KTiSSe (Pmm2)

The formula and the starting structure were drawn at random, so another structure may well be more stable.

We optimised the atoms and lattice with plane-wave LDA in our DFT code, keeping the symmetry. We then ran PBEsol (VASP) on the result. For comparison we relaxed it with the machine-learned potential PET-OMat-S.

Computing times, on virtual CPUs of a shared Intel Xeon (Granite Rapids) server
Method | k-points | One run
LDA (our DFT code) | 9×9×5 | 2.8 min on 1 CPU
PBEsol (VASP) | 9×9×5 | not given
r2SCAN (our DFT code) | 9×9×5 | 4.2 min on 1 CPU
HSE06 (our DFT code) | 5×5×3 | 97 s on 4 CPUs
PET-OMat-S | n/a | under 1 s on 1 CPU
One run is the wall time to compute the 4-atom cell from scratch, at fixed geometry with those k-points, plus any analysis of its bands, orbitals and charges, which differs between methods.

A machine-learned potential finds that this structure, once disturbed, distorts and gains at least 77 meV per atom. The density of states is a broadened average over interpolated bands, and can be 20% or more from the value at the Fermi level itself. The formation energy's elemental references include the S8 molecule. The Fermi velocity is from interpolated bands, which at times puts it 10 to 20% too low. Bulk KTiSSe was computed with parallel spins. At its relaxed geometry under LDA, the lower of two antiparallel starts ends within 15 meV per magnetic atom, so the true order is left open.

The crystal is orthorhombic (Pmm2). Its primitive cell in extended XYZ format, in Å:
4
Lattice="3.8956 0 0 0 4.0405 0 0 0 7.1547" pbc="T T T"
S 1.948 0 5.905
K 1.948 2.02 3.725
Ti 0 0 7.142
Se 0 2.02 1.328

At 0 K, PET-OMat-S finds almost no stiffness against one strain.

Formation energy (eV/atom): LDA gives −1.085, PET-OMat-S gives −1.065
Spin moment per atom (μB): LDA gives 0.23, PBEsol gives 0.25
Volume per atom (Å³): LDA gives 28.15, PET-OMat-S gives 31.12
Density of states at E_F (states/eV per atom): LDA gives 0.75, PBEsol gives 0.63
Mean Fermi velocity (10⁵ m/s): LDA gives 1.3, PBEsol gives 1.3

It has no band gap in LDA, and the states at the Fermi level are mainly Ti d.